Relaxed crystal structures

Cs2(OH)Br (P21/m), relaxed in r2SCAN+rVV10:
{"group": "P2_1/m", "cell": {"a": 7.144, "b": 4.649, "c": 9.433, "beta": 108.82}, "sites": [["Cs", "2e", 0.2053, 0.25, 0.383], ["Cs", "2e", 0.2227, 0.25, 0.962], ["O", "2e", 0.8063, 0.25, 0.8307], ["H", "2e", 0.6635, 0.25, 0.7916], ["Br", "2e", 0.6711, 0.25, 0.3029]]}

CsClO3 (R3m), relaxed in r2SCAN+rVV10:
{"group": "R3m", "cell": {"a": 6.357, "c": 7.997}, "sites": [["Cs", "3a", 0, 0, 0], ["Cl", "3a", 0, 0, 0.4649], ["O", "9b", 0.1256, 0.8744, 0.3935]]}

CsPO3 (P212121), relaxed in r2SCAN+rVV10:
{"group": "P2_12_12_1", "cell": {"a": 12.602, "b": 4.275, "c": 6.7}, "sites": [["Cs", "4a", 0.1609, 0.3637, 0.8077], ["P", "4a", 0.0677, -0.0003, 0.3293], ["O", "4a", 0.1649, 0.148, 0.2464], ["O", "4a", 0.0697, 0.8512, 0.53], ["O", "4a", 0.9711, 0.2496, 0.3369]]}

Cs2SO4 (P63mc), relaxed in r2SCAN+rVV10:
{"group": "P6_3mc", "cell": {"a": 6.253, "c": 8.286}, "sites": [["Cs", "2a", 0, 0, 0.56], ["Cs", "2b", "1/3", "2/3", 0.7351], ["S", "2b", "1/3", "2/3", 0.2667], ["O", "2b", "1/3", "2/3", 0.088], ["O", "6c", 0.204, 0.796, 0.3271]]}

CsPO3 (Pca21), relaxed in r2SCAN+rVV10:
{"group": "Pbc2_1", "cell": {"a": 6.434, "b": 12.978, "c": 4.588}, "sites": [["Cs", "4a", 0.7588, 0.3973, 0.25], ["P", "4a", 0.2681, 0.1773, 0.301], ["O", "4a", 0.0551, 0.1358, 0.2544], ["O", "4a", 0.4517, 0.1114, 0.2382], ["O", "4a", 0.2928, 0.287, 0.1384]]}

CsPO3 (Pbcm), relaxed in r2SCAN+rVV10:
{"group": "Pbcm", "cell": {"a": 5.902, "b": 14.103, "c": 4.876}, "sites": [["Cs", "4d", 0.8083, 0.3859, 0.25], ["P", "4d", 0.2965, 0.1861, 0.25], ["O", "4d", 0.1605, 0.0974, 0.25], ["O", "4d", 0.5475, 0.1837, 0.25], ["O", "4c", 0.1997, 0.25, 0]]}

CsPO3 (P21), relaxed in r2SCAN+rVV10:
{"group": "P2_1", "cell": {"a": 7.108, "b": 4.231, "c": 6.66, "beta": 110.5}, "sites": [["Cs", "2a", 0.3031, 0.345, 0.6723], ["P", "2a", 0.1286, 0.011, 0.1272], ["O", "2a", 0.3104, 0.1698, 0.1141], ["O", "2a", 0.134, 0.8556, 0.3297], ["O", "2a", 0.9438, 0.2609, 0.069]]}
